Relaxed structures: amorphous Zr95Hf5 oxide

A learned potential made each cell by melting and quenching, and DFT then relaxed it at 0 K.

A cell of the glass, with its volume free (Hf2O66Zr31), relaxed in r2SCAN+rVV10:
99
Lattice="10.5639 0 0 0 10.5639 0 0 0 10.5639" pbc="T T T"
O 9.74 7.565 0.002
Zr 9.91 1.207 0.09
O 4.462 8.454 0.109
Zr 2.058 9.796 0.074
O 7.014 7.863 0.255
Zr 2.649 6.602 0.366
Zr 8.341 6.088 0.525
O 3.378 3.588 0.591
O 1.218 5.194 0.845
O 8.907 9.789 0.829
O 3.351 0.486 0.878
O 0.642 2.616 1.168
O 5.864 3.424 1.3
O 0.613 0.041 1.357
O 8.23 1.478 1.391
O 8.886 4.303 1.365
O 1.515 8.142 1.392
O 6.137 10.051 1.615
O 4.015 6.431 1.805
Zr 10.112 8.562 1.892
O 6.984 6.148 2.073
Zr 5.765 7.959 2.069
Hf 7.586 3.141 2.308
O 9.692 6.518 2.34
Zr 4.021 3.252 2.472
Zr 0.173 4.583 2.514
O 7.92 8.402 2.938
Zr 0.648 1.397 2.953
O 3.962 8.68 3.05
Zr 7.638 10.478 2.972
O 4.802 1.606 3.125
O 9.739 2.866 3.224
O 2.089 2.859 3.37
O 9.833 10.219 3.412
O 1.638 5.578 3.625
O 1.91 0.033 3.818
O 4.379 4.662 3.797
Zr 8.062 6.401 3.801
Zr 3.422 6.784 3.786
O 7.246 4.37 3.949
O 7.642 1.741 3.992
O 5.69 7.041 3.985
Zr 4.055 10.547 4.057
O 6.06 9.825 4.234
O 9.724 5.001 4.52
O 1.779 7.862 4.681
O 9.805 7.77 4.839
Hf 0.578 9.507 4.949
Zr 8.803 2.969 5.161
O 0.278 1.896 5.263
Zr 0.665 6.213 5.422
Zr 2.133 2.816 5.508
Zr 5.647 4.862 5.459
O 3.473 1.327 5.593
Zr 5.682 8.321 5.749
O 4.091 6.369 5.761
O 7.314 6.736 5.751
O 3.916 9.324 5.773
O 9.637 10.048 6.187
O 4.106 3.719 6.289
O 7.453 4.049 6.341
O 1.689 4.637 6.297
Zr 8.722 8.195 6.6
O 7.106 9.302 6.666
O 1.472 10.047 6.703
O 5.736 1.332 6.872
O 8.833 1.969 6.944
O 9.72 6.189 7.025
O 1.729 7.038 7.158
O 1.827 2.049 7.444
Zr 0.042 0.923 7.518
Zr 3.328 5.311 7.519
Zr 2.838 8.809 7.484
O 5.612 5.376 7.642
Zr 3.925 1.62 7.659
O 4.722 7.975 7.715
Zr 7.747 5.127 8.022
Zr 7.157 1.406 8.16
O 9.868 8.558 8.263
O 7.583 7.315 8.392
O 3.515 3.469 8.702
Zr 0.153 6.729 8.75
O 3.483 10.379 8.768
O 7.137 3.292 8.931
O 8.894 0.455 8.975
O 1.688 5.306 9.016
O 10.546 2.553 9.24
O 6.573 10.052 9.201
Zr 5.657 7.225 9.303
O 0.774 0.128 9.41
O 9.317 5.304 9.384
O 2.023 8.008 9.438
O 5.265 1.749 9.481
O 4.106 5.867 9.602
Zr 8.332 9.051 9.607
Zr 5.26 3.848 9.93
Zr 1.618 3.534 9.996
O 6.665 5.448 9.978
Zr 5.069 10.517 10.528

A cell of the glass, with its volume free (HfO66Zr32), relaxed in r2SCAN+rVV10:
99
Lattice="10.822 0 0 0 10.822 0 0 0 10.822" pbc="T T T"
O 2.28 6.437 0.041
Zr 6.988 7.118 0.027
O 5.145 0.008 0.352
O 0.674 4.138 0.409
O 10.708 0.706 0.539
O 6.273 5.104 0.601
O 4.842 7.3 0.597
O 2.556 0.601 0.837
O 6.706 9.055 0.91
Zr 1.404 9.682 1.04
Zr 1.143 2.24 1.111
Zr 0.423 6.177 1.208
O 8.138 3.083 1.259
Zr 3.899 5.626 1.361
O 8.32 7.184 1.422
Hf 4.65 9.184 1.395
Zr 6.169 2.924 1.577
Zr 8.842 0.957 1.741
O 0.528 8.06 2.088
O 4.453 3.876 2.286
O 2.169 5.266 2.444
O 6.925 1.191 2.506
O 10.02 5.408 2.521
O 9.171 9.912 2.534
O 3.072 8.876 2.615
O 10.141 2.265 2.658
O 2.078 2.386 2.825
Zr 7.597 8.456 2.788
Zr 9.007 3.89 3.009
O 1.125 10.515 3.136
O 5.629 8.712 3.199
O 4.498 6.278 3.345
O 4.462 1.523 3.638
O 6.878 3.638 3.58
O 7.472 6.476 3.73
Zr 10.655 9.045 3.845
Zr 2.983 3.897 3.854
Zr 2.697 0.718 4.147
Zr 3.834 8.092 4.372
Zr 6.339 1.661 4.54
Zr 5.944 5.372 4.48
O 8.654 8.532 4.57
O 10.711 7.061 4.78
O 7.599 0.181 4.97
O 9.234 4.455 4.971
O 4.074 9.968 4.997
O 4.656 3.964 5.218
O 2.24 2.442 5.265
Zr 8.821 6.532 5.293
O 2.411 5.187 5.456
O 2.043 8.144 5.505
O 10.497 10.015 5.625
O 4.874 6.811 5.867
O 2.189 0.142 6.149
O 7.529 2.588 6.102
O 7.106 5.552 6.248
O 5.288 1.242 6.256
Zr 1.119 6.462 6.301
Zr 8.314 9.829 6.388
O 6.186 9.271 6.812
O 8.282 7.745 6.932
Zr 8.937 3.865 6.95
Zr 3.885 4.792 7.006
Zr 4.249 10.457 7.015
O 9.962 5.757 7.13
Zr 1.552 1.949 7.167
O 10.499 2.775 7.216
Zr 0.994 9.582 7.172
Zr 6.306 7.305 7.4
Zr 6.553 1.893 7.745
O 2.326 3.691 7.838
O 0.674 7.687 7.845
O 9.832 9.388 7.906
O 5.079 3.394 7.962
O 3.121 8.976 7.976
O 7.949 0.281 8.119
O 2.541 6.108 8.124
O 3.141 1.037 8.244
O 0.567 0.46 8.338
O 5.011 5.977 8.372
O 7.667 3.44 8.6
O 5.41 0.387 8.716
Zr 9.633 7.368 8.724
O 7.486 6.2 9.072
O 5.609 8.313 9.255
Zr 3.532 7.577 9.401
Zr 6.044 4.479 9.463
Zr 9.854 10.599 9.557
Zr 2.016 4.6 9.705
O 8.256 8.659 9.702
Zr 6.716 10.108 9.855
Zr 3.878 1.266 10.104
O 10.398 6.307 10.191
O 2.369 2.645 10.287
O 3.939 4.715 10.287
O 0.181 9.155 10.31
O 5.54 2.572 10.486
O 8.196 0.461 10.701
O 3.041 9.035 10.766

A cell of the glass, with its volume free (Hf2O66Zr31), relaxed in r2SCAN+rVV10:
99
Lattice="10.6751 0 0 0 10.6751 0 0 0 10.6751" pbc="T T T"
Zr 3.259 5.216 0.214
Zr 7.664 1.839 0.284
O 1.492 9.188 0.285
O 6.168 9.952 0.342
O 6.932 7.572 0.457
O 1.788 3.669 0.642
O 4.172 7.134 0.718
O 6.977 3.717 1.006
O 9.964 5.739 1.223
O 9.327 2.648 1.258
O 3.76 9.622 1.341
O 4.262 1.483 1.432
Zr 2.428 7.981 1.6
Hf 0.62 2.506 1.675
O 9.564 9.904 1.709
O 4.427 4.539 1.814
Zr 5.543 8.525 1.835
Zr 8.883 7.596 1.88
O 7.468 5.934 1.976
O 6.972 1.489 2.17
O 2.317 6.004 2.313
O 1.319 0.754 2.448
Zr 8.684 4.354 2.407
Zr 5.313 2.81 2.595
O 0.249 7.871 2.564
O 7.437 8.724 2.881
Zr 3.401 0.308 2.985
O 0.026 3.914 3.042
O 5.339 10.131 3.204
O 4.281 7.573 3.349
Zr 0.208 9.913 3.298
O 2.229 9.186 3.371
Zr 0.662 5.85 3.496
Zr 7.326 0.046 3.581
O 3.551 2.3 3.621
O 9.304 6.178 3.604
Zr 3.938 5.6 3.702
O 9.305 0.612 4.001
O 7.895 4.112 4.265
O 5.254 4.19 4.268
O 6.032 1.664 4.542
O 2.251 4.751 4.564
O 1.088 1.967 4.953
O 3.449 10.634 5.037
O 1.178 7.079 5.074
Zr 3.127 8.523 5.252
O 0.384 9.943 5.334
Zr 2.686 2.86 5.448
Zr 8.481 5.896 5.458
O 8.904 7.908 5.647
O 7.072 10.275 5.556
Zr 6.581 3.344 5.718
Hf 10.19 1.173 5.801
O 3.706 6.479 5.757
O 6.535 6.666 5.895
Zr 5.134 0.312 6.121
O 4.917 8.911 6.246
O 8.551 2.305 6.342
O 10.215 5.151 6.287
Zr 7.09 8.488 6.617
Zr 1.719 5.884 6.721
O 3.811 1.833 6.808
O 5.055 4.223 6.928
O 7.701 4.634 6.932
O 2.061 8.595 6.925
Zr 10.431 8.71 6.917
O 2.026 3.948 7.068
O 9.339 10.532 7.089
O 6.192 1.887 7.211
Zr 5.029 6.187 7.472
O 0.094 2.206 7.656
Zr 9.38 3.831 7.811
Zr 7.89 0.959 7.936
O 0.457 6.965 8.077
O 8.615 8.323 8.062
O 6.534 10.087 8.087
O 3.177 6.549 8.263
Zr 4.674 2.888 8.52
O 6.233 7.471 8.474
O 0.489 9.551 8.691
Zr 2.224 8.321 8.993
O 8.29 2.63 9.112
Zr 1.489 2.744 9.146
O 0.185 4.388 9.164
O 3.777 9.46 9.191
O 3.237 1.547 9.302
O 3.115 4.022 9.277
O 5.297 4.958 9.513
O 8.471 5.441 9.494
Zr 7.398 8.835 9.617
O 5.861 1.755 9.837
O 8.487 0.107 9.857
Zr 10.358 6.221 9.961
Zr 4.421 0.231 10.411
O 0.53 1.417 10.499
O 1.709 6.684 10.534
Zr 10.476 10.165 10.486
Zr 6.852 5.542 10.621
O 9.418 8.076 10.553

A cell of the glass, with its volume free (Hf2O66Zr31), relaxed in r2SCAN+rVV10:
99
Lattice="10.672 0 0 0 10.672 0 0 0 10.672" pbc="T T T"
O 10.569 2.567 0.066
O 8.958 5.57 0.282
O 7.109 2.359 0.353
Zr 6.955 6.09 0.566
O 3.472 7.779 0.613
O 1.254 10.601 0.871
Zr 6.285 0.578 1.022
O 0.414 7.142 0.989
Zr 3.089 0.924 1.091
O 3.47 3.027 1.102
O 4.389 10.074 1.125
O 8.668 9.268 1.162
O 5.553 4.723 1.336
O 5.995 7.843 1.251
O 0.92 4.638 1.516
Zr 2.218 6.388 1.553
Zr 0.147 9.006 1.606
O 8.963 3.768 2.009
Zr 9.897 5.687 2.187
O 5.239 1.744 2.399
O 7.664 6.308 2.515
Hf 4.391 8.345 2.553
O 2.187 8.566 2.656
O 6.485 10.125 2.682
Zr 7.725 8.408 2.815
O 3.726 6.402 2.899
Zr 4.735 3.714 3.032
O 2.539 1.009 3.076
O 9.68 7.643 3.126
O 0.144 9.983 3.402
O 10.343 2.114 3.529
O 2.776 3.93 3.649
O 1.037 6.18 3.584
O 6.745 3.995 3.693
Zr 8.589 3.216 3.915
O 5.965 7.716 3.982
Zr 1.55 2.373 4.115
O 4.195 9.756 4.074
Zr 5.699 0.68 4.225
O 7.705 1.36 4.226
O 9.216 5.12 4.259
O 8.321 9.509 4.443
Zr 1.97 9.543 4.477
Zr 9.668 0.421 4.627
Zr 6.754 5.875 4.578
O 4.854 5.096 4.701
Zr 2.763 5.721 4.821
O 4.873 2.42 4.902
Zr 10.26 6.663 5.182
O 1.041 0.642 5.311
O 3.114 7.683 5.291
O 8.179 7.118 5.611
O 0.476 8.443 5.847
O 9.333 2.728 5.959
O 0.998 5.425 5.982
O 5.947 10.288 5.987
O 1.703 2.923 6.081
Zr 4.518 8.79 6.248
O 2.979 10.129 6.236
Zr 7.762 9.136 6.342
O 9.311 10.651 6.546
O 6.663 4.986 6.6
Zr 5.03 3.605 6.671
O 3.514 5.037 6.694
O 6.254 7.783 6.976
Zr 2.08 1.143 7.111
Zr 0.041 3.95 7.209
O 9.519 5.731 7.226
O 4.035 1.689 7.382
O 6.589 2.226 7.592
Zr 8.606 1.636 7.659
Hf 7.644 6.323 7.777
O 8.949 8.233 7.9
O 0.249 1.843 7.973
Zr 0.47 8.534 7.954
O 7.378 10.386 8.013
Zr 5.484 0.595 8.347
O 4.479 9.475 8.306
O 1.353 10.264 8.291
O 1.871 7.297 8.352
O 9.067 3.456 8.566
Zr 3.06 5.686 8.57
O 4.429 3.919 8.703
O 1.352 4.342 8.744
O 4.742 6.69 9.05
O 8.963 0.75 9.592
O 7.231 7.452 9.626
Zr 8.339 9.32 9.636
O 6.895 4.694 9.703
Zr 0.355 0.692 9.809
O 2.228 1.669 9.949
O 10.394 9.214 9.904
Zr 4.93 8.352 10.046
O 4.904 1.394 10.2
O 6.403 9.966 10.168
Zr 5.296 3.462 10.396
Zr 8.754 3.499 10.59
Zr 1.708 3.592 10.623
O 2.902 5.292 10.602

A cell of the glass, with its volume free (HfO66Zr32), relaxed in r2SCAN+rVV10:
99
Lattice="10.6421 0 0 0 10.6421 0 0 0 10.6421" pbc="T T T"
O 2.493 8.195 0.039
O 7.917 9.016 0.117
O 7.735 1.08 0.201
O 3.986 3.372 0.174
Zr 7.685 6.96 0.159
O 5.592 8.135 0.52
Zr 7.645 3.134 0.58
O 0.701 0.375 0.802
Zr 4.14 1.443 0.798
Zr 0.158 4.189 0.832
O 6.753 5.146 0.781
O 9.634 6.106 0.827
Zr 9.237 10.392 0.806
O 10.502 8.569 0.976
O 5.336 10.545 1.099
Zr 4.852 4.836 1.451
Zr 1.824 9.275 1.576
O 5.769 2.815 1.79
O 1.553 3.082 1.923
O 9.042 3.553 1.982
O 2.91 0.653 2.18
O 2.974 5.369 2.347
O 7.679 7.352 2.348
Zr 5.892 8.923 2.401
O 7.57 10.032 2.483
O 9.699 0.774 2.557
O 3.702 8.932 2.713
Zr 0.981 1.289 2.827
O 5.188 6.575 2.772
Zr 9.89 7.023 2.778
O 1.365 7.526 2.752
O 0.161 5.139 3.057
Zr 3.248 7.034 3.469
O 1.263 9.962 3.492
Zr 1.911 4.179 3.726
O 5.205 0.619 3.77
O 6.927 4.439 3.798
Zr 5.854 2.537 3.98
O 0.236 2.74 4.047
O 3.994 3.538 3.995
O 9.584 8.761 3.963
Zr 8.455 0.138 4.06
O 7.88 2.087 4.141
Zr 9.012 3.944 4.074
Zr 6.77 6.436 4.267
Zr 3.452 10.404 4.32
O 8.829 6.059 4.395
O 5.742 8.468 4.467
O 2.151 1.198 4.783
O 2.734 5.808 4.986
O 2.576 8.573 5.274
Zr 0.393 9.077 5.271
O 10.106 0.425 5.534
O 5.326 5.654 5.591
O 1.959 3.585 5.748
O 7.472 10.377 5.764
O 0.413 7.09 5.855
Hf 0.651 2.111 6.022
O 5.557 2.774 6.002
O 9.685 3.508 5.99
Zr 3.915 4.093 6.13
O 7.266 7.461 6.303
O 4.393 10.41 6.288
Zr 6.073 9.191 6.474
Zr 2.369 7.011 6.748
O 9.708 8.949 6.915
Zr 9.377 6.84 7.123
O 7.955 5.192 7.158
Zr 8.919 0.158 7.468
O 7.822 1.929 7.495
Zr 6.15 6.048 7.471
O 4.38 7.426 7.513
O 1.671 0.482 7.59
O 2.708 5.22 7.586
O 3.629 2.542 7.808
O 10.365 1.977 7.866
Zr 6.023 2.662 8.044
O 5.045 4.487 8.03
Zr 3.612 0.525 8.066
Zr 9.131 3.706 8.074
O 10.353 5.331 8.105
O 7.199 9.859 8.141
O 1.427 7.741 8.333
O 4.693 9.557 8.924
O 6.391 7.016 9.193
O 9.153 7.316 9.169
O 7.266 3.698 9.271
Zr 0.875 1.15 9.448
O 5.379 1.314 9.406
Zr 2.888 4.323 9.387
O 9.792 10.613 9.396
Zr 4.257 7.677 9.672
O 1.388 3.045 9.881
O 2.848 0.658 10.006
Zr 0.408 7.213 9.991
Zr 6.39 10.142 10.013
O 9.531 3.288 10.184
O 1.387 5.508 10.428
O 4.078 5.785 10.395

A cell of the glass, with its volume free (Hf2O66Zr31), relaxed in r2SCAN+rVV10:
99
Lattice="10.6796 0 0 0 10.6796 0 0 0 10.6796" pbc="T T T"
O 1.809 1.212 0.015
Zr 10.444 1.476 0.102
O 0.671 3.721 0.106
O 9.407 5.492 0.136
O 4.286 7.11 0.199
Zr 6.927 0.333 0.336
Zr 7.666 4.262 0.425
O 5.994 9.074 0.576
O 0.207 9.903 0.603
O 1.152 6.655 0.903
O 9.227 2.997 1.121
Zr 4.937 2.636 1.196
O 3.266 9.586 1.177
O 8.969 8.366 1.311
O 7.187 6.286 1.363
Zr 3.072 5.937 1.577
O 8.355 0.545 1.813
Zr 10.614 5.012 1.796
Zr 2.107 0.376 2.026
O 5.721 0.846 2.025
O 6.516 3.764 1.988
O 0.22 1.278 2.136
O 3.167 2.117 2.061
O 4.261 4.416 2.417
Zr 4.832 8.907 2.429
Zr 9.805 9.927 2.413
O 1.726 4.558 2.612
Hf 8.072 7.27 2.927
O 10.168 6.689 2.971
O 3.834 7.288 3.124
Zr 9.165 2.24 3.164
O 6.629 8.64 3.158
O 1.041 9.453 3.176
O 9.355 4.326 3.273
O 4.103 10.323 3.694
O 7.296 2.325 3.916
Zr 2.886 3.371 3.858
Zr 6.017 4.26 3.983
O 9.186 8.682 4.079
O 9.61 0.481 4.151
Zr 5.899 0.894 4.174
O 2.112 1.419 4.249
O 7.432 5.804 4.162
O 4.754 2.558 4.302
Zr 0.505 7.835 4.388
O 1.804 6.286 4.713
O 4.344 5.09 4.89
O 9.944 2.84 5.062
Hf 3.708 6.954 5.23
Zr 2.967 0.059 5.437
Zr 8.9 4.646 5.388
O 7.082 10.505 5.402
O 2.396 8.785 5.456
O 1.824 3.637 5.679
O 10.149 6.306 5.749
O 5.133 8.19 5.739
Zr 9.041 10.133 5.723
O 7.029 3.972 5.845
O 4.821 0.538 6.174
O 10.572 8.679 6.25
Zr 1.205 5.37 6.518
O 1.261 0.234 6.659
Zr 0.513 2.165 6.655
O 9.261 1.112 6.948
O 7.92 8.8 6.964
Zr 5.983 9.409 7.005
O 10.262 4.131 7.079
O 2.52 6.912 7.111
O 8.063 5.847 7.24
Zr 9.286 7.443 7.532
Zr 1.651 8.964 7.601
O 4.69 5.538 7.739
Zr 6.465 4.682 7.761
O 2.783 2.101 7.856
O 6.12 2.672 7.874
O 3.558 9.994 8.009
Zr 7.956 1.726 8.347
O 6.573 0.216 8.431
Zr 4.601 1.365 8.353
O 1.852 4.675 8.416
O 0.043 6.404 8.592
O 10.638 8.962 8.712
O 0.197 2.342 8.787
O 5.532 8.203 8.752
O 8.366 3.66 9.042
Zr 3.319 6.179 9.02
Zr 10.294 4.493 9.168
O 2.382 8.082 9.366
O 8.49 7.707 9.493
Zr 2.305 3.003 9.667
O 6.489 5.355 9.747
O 8.741 0.69 9.887
O 4.271 2.767 9.938
Zr 4.071 9.183 9.967
O 4.798 0.392 10.176
Zr 6.724 7.313 10.325
Zr 10.45 7.982 10.508
O 6.719 2.304 10.616
O 3.119 4.845 10.572
